Relaxed structures: Fm-3m DyH2(111) on Fm-3m Rh(111)

7 cells of DyH2(111) on 13 of Rh(111), with [3-1-2] along [3-41]; the film is strained by +0.1% and +0.1% in the plane and +0.2% along its normal. The learned potential PET-MAD placed the film on the substrate, for up to three pairs of terminations. DFT then relaxed up to 6 Å on each side of the interface, with the rest of the substrate held and the rest of the film rigid, and the same atoms of each slab alone.

The interface (28 Dy, 56 H and 78 Rh atoms), relaxed in r2SCAN+rVV10:
162
Lattice="-2.6831 9.2946 0 -6.7078 -6.971 0 0 0 38.4" pbc="T T F"
Rh -6.706 -3.873 7.588
Rh -4.022 -3.873 7.588
Rh -8.047 -1.55 7.588
Rh -5.364 -1.55 7.588
Rh -2.681 -1.55 7.588
Rh -6.706 0.774 7.588
Rh -4.022 0.774 7.588
Rh -1.339 0.774 7.588
Rh -8.047 3.098 7.588
Rh -5.364 3.098 7.588
Rh -2.681 3.098 7.588
Rh -4.022 5.421 7.588
Rh -2.681 7.745 7.588
Rh -6.707 -5.424 9.727
Rh -5.365 -3.1 9.727
Rh -6.707 -0.777 9.727
Rh -4.024 -0.777 9.727
Rh -1.341 -0.777 9.727
Rh -8.049 1.547 9.727
Rh -5.365 1.547 9.727
Rh -2.682 1.547 9.727
Rh -6.707 3.871 9.727
Rh -4.024 3.871 9.727
Rh -1.341 3.87 9.727
Rh -5.365 6.194 9.727
Rh -2.682 6.194 9.727
Rh -5.36 -4.643 11.89
Rh -6.702 -2.319 11.89
Rh -4.019 -2.319 11.89
Rh -8.043 0.005 11.89
Rh -5.36 0.005 11.89
Rh -2.677 0.005 11.89
Rh -9.385 2.328 11.89
Rh -6.702 2.328 11.89
Rh -4.019 2.328 11.89
Rh -1.336 2.328 11.89
Rh -5.36 4.652 11.89
Rh -2.677 4.652 11.89
Rh -4.019 6.976 11.89
Rh -6.683 -3.866 14.087
Rh -4.019 -3.853 14.091
Rh -8.025 -1.54 14.081
Rh -5.349 -1.545 14.13
Rh -2.683 -1.536 14.106
Rh -6.702 0.773 14.094
Rh -4.026 0.762 14.095
Rh -1.336 0.774 14.084
Rh -8.045 3.103 14.08
Rh -5.373 3.098 14.063
Rh -2.672 3.096 14.052
Rh -4.019 5.442 14.059
Rh -2.675 7.763 14.076
Rh -2.697 1.529 16.221
Rh -6.714 3.875 16.247
Rh -4.033 3.872 16.151
Rh -1.326 3.86 16.201
Rh -2.672 6.21 16.203
Rh -6.697 -5.442 16.266
Rh -6.697 -0.791 16.334
Rh -1.337 -0.769 16.298
Rh -5.38 1.537 16.267
Rh -8.044 1.552 16.28
Rh -5.365 6.217 16.269
Rh -5.364 -3.094 16.351
Rh -4.026 -0.774 16.412
Rh -1.375 2.33 18.346
Rh -2.699 4.63 18.277
Rh -4.029 2.369 18.357
Rh -5.317 4.645 18.362
Rh -3.991 6.929 18.44
Rh -5.35 -4.66 18.493
Rh -8.075 -0.035 18.45
Rh -9.378 2.309 18.534
Rh -6.69 2.357 18.462
Rh -6.768 -2.377 18.597
Rh -3.988 -2.355 18.649
Rh -5.396 0.026 18.637
Rh -2.675 0.046 18.576
H -2.213 0.626 20.109
H -7.229 -2.803 20.187
H -3.698 -2.596 20.302
H -5.719 0.366 20.268
Dy -7.014 -5.047 20.833
Dy -1.895 -1.411 20.914
Dy -7.749 1.296 20.873
Dy -4.033 1.648 20.891
Dy -6.207 4.507 20.878
Dy -2.548 5.005 20.856
Dy -5.537 -1.677 21
H -4.219 3.705 21.619
H -5.38 -3.744 21.727
H -7.448 -0.839 21.718
H -0.358 -0.085 21.72
H -5.963 2.34 21.697
H -2.186 2.81 21.651
H -4.574 5.817 21.682
H -3.798 -0.455 21.753
H -7.888 3.359 21.815
H -2.727 7.032 21.804
H -7.1 -5.018 23.152
H -5.566 -1.703 23.227
H -1.946 -1.377 23.192
H -7.688 1.264 23.174
H -4.014 1.617 23.181
H -6.142 4.579 23.173
H -2.506 4.919 23.168
Dy -5.376 -3.809 23.938
Dy -7.483 -0.826 23.935
Dy -3.841 -0.487 23.948
Dy -0.22 -0.148 23.931
Dy -5.963 2.462 23.925
Dy -2.28 2.829 23.914
Dy -4.453 5.827 23.923
H -7.294 -2.924 24.649
H -2.115 0.736 24.644
H -4.229 3.706 24.636
H -3.656 -2.605 24.659
H -5.768 0.39 24.654
H -7.868 3.366 24.655
H -2.71 7.029 24.652
H -5.377 -3.812 26.137
H -7.485 -0.825 26.137
H -3.843 -0.493 26.137
H -0.202 -0.161 26.137
H -5.952 2.495 26.137
H -2.31 2.827 26.137
H -4.418 5.814 26.137
Dy -7.291 -2.927 26.884
Dy -3.649 -2.595 26.884
Dy -5.757 0.392 26.884
Dy -2.116 0.724 26.884
Dy -7.866 3.38 26.884
Dy -4.224 3.712 26.884
Dy -2.691 7.031 26.884
H -7.101 -5.03 27.662
H -5.568 -1.711 27.662
H -1.927 -1.379 27.662
H -7.676 1.277 27.662
H -4.035 1.609 27.662
H -6.143 4.597 27.662
H -2.502 4.928 27.662
H -7.292 -2.931 29.173
H -3.651 -2.599 29.173
H -5.759 0.388 29.173
H -2.118 0.72 29.173
H -7.867 3.376 29.173
H -4.226 3.708 29.173
H -2.693 7.027 29.173
Dy -7.099 -5.03 29.851
Dy -5.566 -1.711 29.851
Dy -1.924 -1.379 29.851
Dy -7.674 1.277 29.851
Dy -4.032 1.609 29.851
Dy -6.141 4.596 29.851
Dy -2.499 4.928 29.851
H -5.379 -3.81 30.78
H -7.487 -0.822 30.78
H -3.846 -0.49 30.78
H -0.205 -0.158 30.78
H -5.954 2.497 30.78
H -2.313 2.829 30.78
H -4.421 5.817 30.78

The strained slab of Fm-3m DyH2(111) alone (28 Dy and 56 H atoms), relaxed in r2SCAN+rVV10:
84
Lattice="-2.6831 9.2946 0 -6.7078 -6.971 0 0 0 24" pbc="T T F"
H -7.3 -2.946 6.69
H -3.659 -2.614 6.69
H -5.767 0.374 6.69
H -2.125 0.706 6.69
H -7.875 3.361 6.69
H -4.233 3.693 6.69
H -2.7 7.013 6.69
Dy -7.11 -5.048 7.635
Dy -5.576 -1.729 7.635
Dy -1.935 -1.397 7.635
Dy -7.685 1.259 7.635
Dy -4.043 1.591 7.635
Dy -6.151 4.578 7.635
Dy -2.51 4.911 7.635
H -5.383 -3.832 8.251
H -7.491 -0.844 8.251
H -3.849 -0.512 8.251
H -0.208 -0.181 8.251
H -5.958 2.475 8.251
H -2.316 2.807 8.251
H -4.424 5.795 8.251
H -7.104 -5.05 9.779
H -5.571 -1.731 9.779
H -1.93 -1.399 9.779
H -7.679 1.257 9.779
H -4.038 1.589 9.779
H -6.146 4.576 9.779
H -2.505 4.908 9.779
Dy -5.38 -3.835 10.514
Dy -7.488 -0.848 10.514
Dy -3.846 -0.516 10.514
Dy -0.205 -0.184 10.514
Dy -5.955 2.472 10.514
Dy -2.313 2.804 10.514
Dy -4.421 5.791 10.514
H -7.299 -2.952 11.286
H -3.658 -2.62 11.286
H -5.766 0.368 11.286
H -2.125 0.699 11.286
H -7.874 3.355 11.286
H -4.233 3.687 11.286
H -2.7 7.006 11.286
H -5.377 -3.825 12.749
H -7.486 -0.838 12.749
H -3.844 -0.506 12.749
H -0.203 -0.174 12.749
H -5.952 2.482 12.749
H -2.311 2.814 12.749
H -4.419 5.801 12.749
Dy -7.291 -2.94 13.496
Dy -3.65 -2.608 13.496
Dy -5.758 0.38 13.496
Dy -2.117 0.712 13.496
Dy -7.866 3.367 13.496
Dy -4.225 3.699 13.496
Dy -2.692 7.019 13.496
H -7.102 -5.043 14.274
H -5.569 -1.723 14.274
H -1.927 -1.391 14.274
H -7.677 1.264 14.274
H -4.036 1.596 14.274
H -6.144 4.584 14.274
H -2.502 4.916 14.274
H -7.293 -2.944 15.785
H -3.652 -2.612 15.785
H -5.76 0.375 15.785
H -2.118 0.707 15.785
H -7.868 3.363 15.785
H -4.227 3.695 15.785
H -2.693 7.014 15.785
Dy -7.099 -5.043 16.463
Dy -5.566 -1.723 16.463
Dy -1.925 -1.392 16.463
Dy -7.674 1.264 16.463
Dy -4.033 1.596 16.463
Dy -6.141 4.584 16.463
Dy -2.5 4.915 16.463
H -5.38 -3.823 17.392
H -7.488 -0.835 17.392
H -3.847 -0.503 17.392
H -0.205 -0.171 17.392
H -5.955 2.485 17.392
H -2.314 2.817 17.392
H -4.422 5.804 17.392
